Relaxed surfaces of Zn3Te2As4In3 (P-4m2)

Miller indices refer to the conventional cell with roughly a = 4.3 Å, c = 17.9 Å. A slab's termination, or an adsorbate's site, needn't be the most stable one. Unless it was free, the lattice is the bulk crystal's, which may come from another functional.

A (112) slab (12 As, 9 In, 6 Te and 9 Zn atoms), relaxed in RPBE with the first 12 atoms held:
36
Lattice="6.1633 0 0 0 19.5506 0 0 0 22.1949" pbc="T T F"
As 4.622 5.84 10.095
In 3.082 10.872 10.143
Te 4.622 15.619 10.096
Zn 3.082 1.132 10.154
In 0 3.821 11.047
Zn 0 13.561 11.036
As 1.541 8.853 11.096
Te 1.541 18.624 11.094
As 4.622 1.844 12.014
In 3.082 6.861 12.057
As 4.622 11.878 12.1
Zn 3.082 16.636 12.057
In 0.428 10.855 7.019
Te 1.59 16.739 7.123
As 2.17 7.917 7.152
As 4.045 9.389 7.998
Te 4.353 19.506 7.98
Zn 6.135 1.727 8.14
In 2.602 5.538 8.37
Zn 2.444 14.815 8.611
Zn 6.128 17.652 8.977
As 1.706 3.055 9.077
In 6.115 7.937 9.146
As 1.358 12.665 9.119
In 6.1 9.772 13.045
As 1.35 5.047 13.13
Te 1.671 14.423 13.114
Zn 6.123 0.161 13.161
In 2.585 2.703 13.532
Zn 2.816 11.756 13.737
Zn 6.032 16.007 13.95
As 4.034 8.282 14.199
Te 4.299 17.812 14.202
As 1.631 0.693 14.895
As 2.141 9.769 15.007
In 0.384 7.001 15.397

A (112) slab (12 As, 9 In, 6 Te and 9 Zn atoms), relaxed in RPBE with the first 20 atoms held:
36
Lattice="6.1633 0 0 0 19.5506 0 0 0 22.1949" pbc="T T F"
In 0.384 7.001 5.548
As 2.141 9.769 5.938
As 1.631 0.693 6.05
As 4.034 8.282 6.746
Te 4.299 17.812 6.743
Zn 6.032 16.007 6.995
Zn 2.816 11.756 7.208
In 2.585 2.703 7.413
Zn 6.123 0.161 7.784
As 1.35 5.047 7.815
Te 1.671 14.423 7.831
In 6.1 9.772 7.9
As 4.622 11.878 8.845
As 4.622 1.844 8.931
In 3.082 6.861 8.888
Zn 3.082 16.636 8.888
As 1.541 8.853 9.849
In 0 3.821 9.897
Zn 0 13.561 9.909
Te 1.541 18.624 9.851
Zn 3.292 0.994 10.846
As 4.78 5.939 10.818
In 3.102 10.827 10.831
Te 4.616 15.618 10.834
As 1.818 3.03 11.784
As 1.359 12.639 11.814
In 0.056 7.997 11.889
Zn 0.019 17.607 11.973
Zn 2.456 14.775 12.325
In 2.727 5.51 12.486
Zn 0.105 1.728 12.798
As 4.075 9.377 12.982
Te 4.482 19.501 13.041
As 2.239 7.829 13.801
Te 1.614 16.681 13.838
In 0.38 10.982 14.004

A (112) slab with H added as an adsorbate (12 As, 1 H, 9 In, 6 Te and 9 Zn atoms), relaxed in RPBE with the first 20 atoms held:
37
Lattice="6.1633 0 0 0 19.5506 0 0 0 22.1949" pbc="T T F"
In 0.428 10.855 5.769
As 2.17 7.917 5.902
Te 1.59 16.739 5.873
As 4.045 9.389 6.748
Te 4.353 19.506 6.73
Zn 6.135 1.727 6.89
In 2.602 5.538 7.12
Zn 2.444 14.815 7.361
Zn 6.128 17.652 7.727
As 1.706 3.055 7.827
In 6.115 7.937 7.896
As 1.358 12.665 7.869
As 4.622 5.84 8.845
Te 4.622 15.619 8.846
Zn 3.082 1.132 8.904
In 3.082 10.872 8.893
In 0 3.821 9.797
As 1.541 8.853 9.846
Zn 0 13.561 9.786
Te 1.541 18.624 9.844
As 4.613 1.843 10.748
In 3.047 6.843 10.837
As 4.753 11.784 10.818
Zn 3.247 16.754 10.836
Te 1.789 14.39 11.79
Zn 0.011 0.187 11.918
As 1.33 5.055 11.882
In 0.034 9.734 11.853
In 2.628 2.727 12.306
Zn 2.917 11.776 12.446
Zn 0.009 15.936 12.672
As 4.067 8.288 12.932
Te 4.476 17.73 13.02
As 2.21 9.8 13.758
As 1.402 0.992 13.856
In 0.362 6.92 14.123
H 0.354 2.061 14.234

A (112) slab with H added as an adsorbate (12 As, 1 H, 9 In, 6 Te and 9 Zn atoms), relaxed in RPBE with the first 20 atoms held:
37
Lattice="6.1633 0 0 0 19.5506 0 0 0 22.1949" pbc="T T F"
In 0.384 7.001 5.548
As 2.141 9.769 5.938
As 1.631 0.693 6.05
As 4.034 8.282 6.746
Te 4.299 17.812 6.743
Zn 6.032 16.007 6.995
Zn 2.816 11.756 7.208
In 2.585 2.703 7.413
Zn 6.123 0.161 7.784
As 1.35 5.047 7.815
Te 1.671 14.423 7.831
In 6.1 9.772 7.9
As 4.622 11.878 8.845
As 4.622 1.844 8.931
In 3.082 6.861 8.888
Zn 3.082 16.636 8.888
As 1.541 8.853 9.849
In 0 3.821 9.897
Zn 0 13.561 9.909
Te 1.541 18.624 9.851
Zn 3.3 0.947 10.822
In 3.244 10.69 10.809
Te 4.672 15.668 10.842
As 4.67 5.922 10.875
As 1.738 12.882 11.618
As 1.789 2.859 11.713
In 0.048 7.919 11.927
Zn 0.069 17.676 12.021
In 2.646 5.252 12.495
Zn 2.603 15.089 12.456
Zn 0.072 1.643 12.787
In 6.142 11.466 12.783
As 4.378 9.674 13.093
Te 4.425 19.47 13.063
Te 1.476 16.715 14.024
As 1.463 6.971 14.083
H 0.348 5.944 14.37

A (112) slab (12 As, 9 In, 6 Te and 9 Zn atoms), relaxed in RPBE with the first 20 atoms held:
36
Lattice="6.1633 0 0 0 19.5506 0 0 0 22.1949" pbc="T T F"
In 0.428 10.855 5.769
As 2.17 7.917 5.902
Te 1.59 16.739 5.873
As 4.045 9.389 6.748
Te 4.353 19.506 6.73
Zn 6.135 1.727 6.89
In 2.602 5.538 7.12
Zn 2.444 14.815 7.361
Zn 6.128 17.652 7.727
As 1.706 3.055 7.827
In 6.115 7.937 7.896
As 1.358 12.665 7.869
As 4.622 5.84 8.845
Te 4.622 15.619 8.846
Zn 3.082 1.132 8.904
In 3.082 10.872 8.893
In 0 3.821 9.797
As 1.541 8.853 9.846
Zn 0 13.561 9.786
Te 1.541 18.624 9.844
As 4.635 1.84 10.722
As 4.746 11.795 10.82
Zn 3.205 16.708 10.833
In 3.043 6.833 10.853
In 6.16 9.715 11.844
Te 1.736 14.433 11.825
Zn 6.147 0.189 11.904
As 1.326 5.019 11.909
In 2.619 2.697 12.27
Zn 2.908 11.762 12.441
Zn 6.11 16.013 12.69
As 4.048 8.263 12.971
Te 4.373 17.82 12.991
As 1.654 0.705 13.642
As 2.193 9.803 13.762
In 0.409 7.009 14.19

A (112) slab with OH added as an adsorbate (12 As, 1 H, 9 In, 1 O, 6 Te and 9 Zn atoms), relaxed in RPBE with the first 20 atoms held:
38
Lattice="6.1633 0 0 0 19.5506 0 0 0 22.1949" pbc="T T F"
In 0.428 10.855 5.769
As 2.17 7.917 5.902
Te 1.59 16.739 5.873
As 4.045 9.389 6.748
Te 4.353 19.506 6.73
Zn 6.135 1.727 6.89
In 2.602 5.538 7.12
Zn 2.444 14.815 7.361
Zn 6.128 17.652 7.727
As 1.706 3.055 7.827
In 6.115 7.937 7.896
As 1.358 12.665 7.869
As 4.622 5.84 8.845
Te 4.622 15.619 8.846
Zn 3.082 1.132 8.904
In 3.082 10.872 8.893
In 0 3.821 9.797
As 1.541 8.853 9.846
Zn 0 13.561 9.786
Te 1.541 18.624 9.844
As 4.722 1.794 10.718
In 3.095 6.767 10.771
Zn 3.133 16.673 10.84
As 4.281 11.914 11.033
In 5.908 9.924 11.51
Te 1.595 14.573 11.847
Zn 0.047 0.137 11.943
As 1.536 4.894 11.933
In 2.8 2.52 12.392
Zn 6.009 16.226 12.539
Zn 2.848 10.695 12.737
As 4.756 7.787 12.756
H 0.727 12.015 12.862
O 0.926 11.072 13.021
Te 4.236 17.948 12.994
In 1.115 7.108 13.523
As 1.663 0.634 13.759
As 3.149 8.748 14.347

A (112) slab with OH added as an adsorbate (12 As, 1 H, 9 In, 1 O, 6 Te and 9 Zn atoms), relaxed in RPBE with the first 20 atoms held:
38
Lattice="6.1633 0 0 0 19.5506 0 0 0 22.1949" pbc="T T F"
In 0.384 7.001 5.548
As 2.141 9.769 5.938
As 1.631 0.693 6.05
As 4.034 8.282 6.746
Te 4.299 17.812 6.743
Zn 6.032 16.007 6.995
Zn 2.816 11.756 7.208
In 2.585 2.703 7.413
Zn 6.123 0.161 7.784
As 1.35 5.047 7.815
Te 1.671 14.423 7.831
In 6.1 9.772 7.9
As 4.622 11.878 8.845
As 4.622 1.844 8.931
In 3.082 6.861 8.888
Zn 3.082 16.636 8.888
As 1.541 8.853 9.849
In 0 3.821 9.897
Zn 0 13.561 9.909
Te 1.541 18.624 9.851
In 3.03 10.806 10.742
As 4.84 5.984 10.837
Te 4.586 15.591 10.839
Zn 3.34 0.965 10.865
As 1.858 3.074 11.787
As 1.412 12.713 11.804
In 0.237 7.962 11.966
Zn 0.109 17.517 11.984
In 2.836 5.537 12.532
Zn 0.173 1.724 12.787
As 4.186 9.375 12.813
Zn 2.84 14.603 12.819
Te 4.57 19.483 13.042
In 5.45 11.804 13.221
As 2.317 7.857 13.883
O 4.309 13.514 13.904
Te 1.423 16.433 13.99
H 4.962 14.188 14.18

A (112) slab with OH added as an adsorbate (12 As, 1 H, 9 In, 1 O, 6 Te and 9 Zn atoms), relaxed in RPBE with the first 20 atoms held:
38
Lattice="6.1633 0 0 0 19.5506 0 0 0 22.1949" pbc="T T F"
In 0.428 10.855 5.769
As 2.17 7.917 5.902
Te 1.59 16.739 5.873
As 4.045 9.389 6.748
Te 4.353 19.506 6.73
Zn 6.135 1.727 6.89
In 2.602 5.538 7.12
Zn 2.444 14.815 7.361
Zn 6.128 17.652 7.727
As 1.706 3.055 7.827
In 6.115 7.937 7.896
As 1.358 12.665 7.869
As 4.622 5.84 8.845
Te 4.622 15.619 8.846
Zn 3.082 1.132 8.904
In 3.082 10.872 8.893
In 0 3.821 9.797
As 1.541 8.853 9.846
Zn 0 13.561 9.786
Te 1.541 18.624 9.844
As 4.602 1.855 10.749
In 3.049 6.846 10.837
As 4.77 11.764 10.819
Zn 3.196 16.69 10.836
Zn 6.103 0.126 11.838
Te 1.775 14.39 11.809
As 1.299 5.082 11.884
In 0.03 9.692 11.87
In 2.614 2.785 12.251
Zn 2.963 11.682 12.461
Zn 6.155 15.943 12.656
As 4.07 8.242 12.956
Te 4.445 17.726 13.01
As 1.36 1.006 13.793
As 2.207 9.752 13.785
In 0.329 6.832 14.196
O 0.169 2.216 14.599
H 5.687 1.669 15.08
